Relaxed crystal structures

Cu2ZnHfTe4 (I-4), relaxed in r2SCAN:
{"group": "I-4", "cell": {"a": 6.109, "c": 12.239}, "sites": [["Cu", "2a", 0, 0, 0], ["Zn", "2b", 0, 0, 0.5], ["Cu", "2c", 0, 0.5, 0.25], ["Hf", "2d", 0, 0.5, 0.75], ["Te", "8g", 0.2562, 0.2348, 0.8781]]}

SrAgCuSiTe4 (I-4), relaxed in r2SCAN:
{"group": "I-4", "cell": {"a": 7.258, "c": 9.146}, "sites": [["Sr", "2a", 0, 0, 0], ["Si", "2b", 0, 0, 0.5], ["Cu", "2c", 0, 0.5, 0.25], ["Ag", "2d", 0, 0.5, 0.75], ["Te", "8g", 0.1873, 0.2144, 0.3437]]}

Cu2BeSiTe4 (Pc), relaxed in r2SCAN:
{"group": "Pn", "cell": {"a": 8.291, "b": 7.099, "c": 6.814, "beta": 89.93}, "sites": [["Cu", "2a", 0.25, 0.336, 0], ["Be", "2a", 0.7476, 0.3246, -0.0048], ["Cu", "2a", -0.0009, 0.8401, -0.0013], ["Si", "2a", 0.5007, 0.8277, -0.0042], ["Te", "2a", 0.251, 0.3473, 0.3753], ["Te", "2a", 0.7492, 0.329, 0.3591], ["Te", "2a", 0.0047, 0.8328, 0.3745], ["Te", "2a", 0.4937, 0.821, 0.3717]]}
